Relaxed structures: Fm-3m PbF2(110) on P4mm PbTiO3(100)

2 cells of PbF2(110) on 3 of PbTiO3(100), with [1-10] along [001]; the film is strained by −0.8% and −0.9% in the plane and +1.0% along its normal. The learned potential PET-MAD placed the film on the substrate, for up to three pairs of terminations. DFT then relaxed up to 6 Å on each side of the interface, with the rest of the substrate held and the rest of the film rigid, and the same atoms of each slab alone.

The interface (36 F, 45 O, 33 Pb and 15 Ti atoms), relaxed in r2SCAN+rVV10:
129
Lattice="0 4.1329 0 -11.686 0 0 0 0 50.4" pbc="T T F"
O -9.741 2.581 6.957
O -5.845 2.581 6.957
O -1.95 2.581 6.957
Pb -11.676 3.959 6.969
Pb -7.781 3.959 6.969
Pb -3.886 3.959 6.969
O -9.745 0.439 8.818
O -5.849 0.439 8.818
O -1.954 0.439 8.818
Ti -9.734 2.214 8.805
Ti -5.839 2.214 8.805
Ti -1.944 2.214 8.805
O -7.793 2.579 8.837
O -3.898 2.579 8.837
O -0.002 2.579 8.837
O -9.742 2.558 10.809
O -5.847 2.558 10.809
O -1.951 2.558 10.809
Pb -11.678 4.118 10.833
Pb -7.783 4.118 10.833
Pb -3.887 4.118 10.833
O -9.738 0.443 12.743
O -5.843 0.443 12.743
O -1.948 0.443 12.743
Ti -9.738 2.231 12.743
Ti -5.843 2.231 12.743
Ti -1.948 2.231 12.743
O -7.791 2.542 12.743
O -3.895 2.542 12.743
O 0 2.542 12.743
Pb -7.791 0.016 14.691
Pb -3.895 0.016 14.691
Pb 0 0.016 14.691
O -9.738 2.542 14.691
O -5.843 2.542 14.691
O -1.948 2.542 14.691
O -9.738 0.443 16.638
O -5.843 0.443 16.638
O -1.948 0.443 16.638
Ti -9.738 2.231 16.638
Ti -5.843 2.231 16.638
Ti -1.948 2.231 16.638
O -7.791 2.542 16.638
O -3.895 2.542 16.638
O 0 2.542 16.638
Pb -7.791 0.016 18.586
Pb -3.895 0.016 18.586
Pb 0 0.016 18.586
O -9.738 2.542 18.586
O -5.843 2.542 18.586
O -1.948 2.542 18.586
O -9.747 0.457 20.526
O -5.838 0.452 20.532
O -1.944 0.46 20.53
Ti -9.736 2.23 20.524
Ti -5.832 2.228 20.522
Ti -1.956 2.231 20.523
O -7.792 2.541 20.547
O -3.888 2.548 20.521
O -0.009 2.558 20.52
Pb -11.683 0.016 22.466
Pb -7.747 0.037 22.508
O -9.805 2.546 22.474
O -5.796 2.544 22.461
O -1.938 2.546 22.508
Pb -3.923 0.026 22.553
O -7.792 2.466 24.254
O -5.821 0.437 24.352
O -9.783 0.462 24.423
Ti -5.857 2.191 24.38
Ti -9.626 2.251 24.367
Ti -1.998 2.265 24.404
O -1.889 0.499 24.495
O -3.903 2.519 24.461
O -11.683 2.587 24.52
Pb -11.504 0.182 26.13
F -6.002 2.449 26.294
F -9.764 2.525 26.32
F -1.893 2.636 26.376
Pb -4.296 0.012 26.901
F -4.085 2.171 28.098
F -5.954 0.114 28.554
Pb -7.543 2.215 28.636
F -0.087 4.122 28.735
F -8.799 0.132 28.856
Pb -1.675 2.148 28.941
F -2.877 0.063 29.041
F -8.895 2.193 30.73
F -6.17 2.186 30.657
Pb -10.371 0.103 30.751
Pb -4.636 0.114 30.794
F -3.151 2.171 30.879
F -0.2 2.171 30.886
F -8.989 0.117 32.929
F -6.045 0.117 32.929
F -3.147 0.117 32.929
F -0.203 0.117 32.929
Pb -7.516 2.183 32.93
Pb -1.673 2.183 32.93
Pb -10.438 0.116 35.035
Pb -4.595 0.116 35.035
F -8.967 2.184 35.034
F -6.068 2.184 35.034
F -3.124 2.184 35.034
F -0.225 2.184 35.034
F -8.989 0.117 37.139
F -6.045 0.117 37.139
F -3.147 0.117 37.139
F -0.203 0.117 37.139
Pb -7.516 2.183 37.14
Pb -1.673 2.183 37.14
Pb -10.437 0.118 39.209
Pb -4.594 0.118 39.209
F -8.98 2.183 39.223
F -6.048 2.187 39.217
F -3.137 2.183 39.223
F -0.205 2.187 39.217
F -9.053 0.117 41.454
F -5.978 0.117 41.457
F -3.21 0.117 41.454
F -0.135 0.117 41.457
Pb -7.515 2.182 41.466
Pb -1.672 2.182 41.466
F -9.036 2.19 43.323
F -5.983 2.189 43.314
F -3.192 2.19 43.323
F -0.14 2.189 43.314
Pb -10.435 0.103 43.375
Pb -4.592 0.103 43.375

The strained slab of Fm-3m PbF2(110) alone (36 F and 18 Pb atoms), relaxed in r2SCAN+rVV10:
54
Lattice="0 4.1329 0 -11.686 0 0 0 0 30.24" pbc="T T F"
Pb -10.435 0.121 6.8
Pb -4.59 0.119 6.816
F -9.043 2.192 6.861
F -5.981 2.193 6.878
F -3.204 2.19 6.882
F -0.136 2.195 6.867
F -9.05 0.127 8.71
F -5.982 0.126 8.718
F -3.197 0.126 8.717
F -0.142 0.124 8.707
Pb -7.516 2.193 8.713
Pb -1.67 2.192 8.716
Pb -10.436 0.125 10.96
Pb -4.596 0.128 10.967
F -8.972 2.197 10.951
F -6.059 2.195 10.958
F -3.14 2.193 10.957
F -0.206 2.188 10.957
F -8.991 0.126 13.017
F -6.047 0.126 13.017
F -3.148 0.126 13.017
F -0.204 0.126 13.017
Pb -7.518 2.192 13.018
Pb -1.675 2.192 13.018
Pb -10.44 0.125 15.123
Pb -4.596 0.125 15.123
F -8.969 2.193 15.122
F -6.07 2.193 15.122
F -3.126 2.193 15.122
F -0.227 2.193 15.122
F -8.991 0.126 17.226
F -6.047 0.126 17.226
F -3.148 0.126 17.226
F -0.204 0.126 17.226
Pb -7.518 2.192 17.227
Pb -1.675 2.192 17.227
Pb -10.439 0.128 19.297
Pb -4.596 0.128 19.297
F -8.982 2.193 19.31
F -6.05 2.196 19.305
F -3.138 2.193 19.31
F -0.207 2.196 19.305
F -9.055 0.126 21.542
F -5.98 0.126 21.545
F -3.212 0.126 21.542
F -0.137 0.126 21.545
Pb -7.517 2.191 21.553
Pb -1.674 2.191 21.553
F -9.037 2.199 23.41
F -5.985 2.198 23.402
F -3.194 2.199 23.41
F -0.142 2.198 23.402
Pb -10.437 0.112 23.462
Pb -4.594 0.112 23.462

The interface (36 F, 45 O, 33 Pb and 15 Ti atoms), relaxed in r2SCAN+rVV10:
129
Lattice="0 4.1329 0 -11.686 0 0 0 0 50.4" pbc="T T F"
O -11.683 2.51 6.781
O -7.788 2.51 6.781
O -3.892 2.51 6.781
O -9.738 0.468 6.891
O -5.842 0.468 6.891
O -1.947 0.468 6.891
Ti -9.741 2.236 6.97
Ti -5.845 2.236 6.97
Ti -1.95 2.236 6.97
Pb -7.791 0.076 8.634
Pb -3.896 0.076 8.634
Pb 0 0.076 8.634
O -9.738 2.512 8.78
O -5.843 2.512 8.78
O -1.948 2.512 8.78
O -9.74 0.462 10.745
O -5.844 0.462 10.745
O -1.949 0.462 10.745
O -7.79 2.549 10.742
O -3.894 2.549 10.742
O 0.001 2.549 10.742
Ti -9.745 2.227 10.765
Ti -5.849 2.227 10.765
Ti -1.954 2.227 10.765
Pb -7.791 0.016 12.678
Pb -3.895 0.016 12.678
Pb 0 0.016 12.678
O -9.738 2.542 12.678
O -5.843 2.542 12.678
O -1.948 2.542 12.678
O -9.738 0.443 14.626
O -5.843 0.443 14.626
O -1.948 0.443 14.626
Ti -9.738 2.231 14.626
Ti -5.843 2.231 14.626
Ti -1.948 2.231 14.626
O -7.791 2.542 14.626
O -3.895 2.542 14.626
O 0 2.542 14.626
Pb -7.791 0.016 16.574
Pb -3.895 0.016 16.574
Pb 0 0.016 16.574
O -9.738 2.542 16.574
O -5.843 2.542 16.574
O -1.948 2.542 16.574
O -9.738 0.443 18.521
O -5.843 0.443 18.521
O -1.948 0.443 18.521
Ti -9.738 2.231 18.521
Ti -5.843 2.231 18.521
Ti -1.948 2.231 18.521
O -7.791 2.542 18.521
O -3.895 2.542 18.521
O 0 2.542 18.521
O -5.845 2.561 20.443
Pb -7.83 4.129 20.416
Pb -3.843 4.13 20.422
O -9.752 2.549 20.466
O -1.935 2.552 20.467
Pb -0.001 4.115 20.471
O -5.853 0.431 22.412
Ti -5.836 2.228 22.383
O -7.793 2.55 22.395
O -3.894 2.552 22.394
O -9.742 0.433 22.46
O -1.949 0.442 22.459
Ti -9.743 2.214 22.487
Ti -1.933 2.219 22.499
O 0.001 2.561 22.472
Pb -7.664 4.088 24.193
Pb -4.001 4.084 24.211
O -5.847 2.589 24.258
O -9.706 2.545 24.365
O -1.988 2.561 24.376
Pb -11.637 3.982 24.43
Pb -8.774 2.032 26.893
Pb -2.685 2.026 26.875
F -7.28 4.024 26.892
F -4.196 3.957 26.87
F -1.288 4.01 26.899
F -10.164 4.069 26.891
Pb -5.731 4.035 28.797
F -10.093 2.008 28.88
F -7.241 1.982 28.883
F -4.229 1.968 28.89
F -1.348 1.993 28.891
Pb -11.573 4.057 28.949
Pb -8.607 1.978 31.042
Pb -2.848 1.978 31.038
F -10.098 4.047 31.037
F -7.172 4.041 31.034
F -4.281 4.039 31.042
F -1.355 4.047 31.037
F -10.099 1.977 33.121
F -7.2 1.978 33.12
F -4.256 1.977 33.121
F -1.357 1.978 33.12
Pb -11.57 4.043 33.122
Pb -5.727 4.043 33.122
Pb -8.648 1.976 35.226
Pb -2.805 1.976 35.226
F -10.122 4.044 35.225
F -7.178 4.044 35.225
F -4.279 4.044 35.225
F -1.335 4.044 35.225
F -10.099 1.977 37.33
F -7.2 1.978 37.33
F -4.256 1.977 37.33
F -1.357 1.978 37.33
Pb -11.57 4.043 37.331
Pb -5.727 4.043 37.331
Pb -8.648 1.979 39.4
Pb -2.805 1.979 39.4
F -10.102 4.048 39.409
F -7.191 4.044 39.414
F -4.259 4.048 39.409
F -1.348 4.044 39.414
F -10.032 1.978 41.648
F -7.264 1.978 41.645
F -4.189 1.978 41.648
F -1.421 1.978 41.645
Pb -11.569 4.042 41.657
Pb -5.726 4.042 41.657
F -10.037 4.049 43.505
F -4.194 4.049 43.505
F -7.246 4.05 43.514
F -1.403 4.05 43.514
Pb -8.646 1.963 43.566
Pb -2.803 1.963 43.566
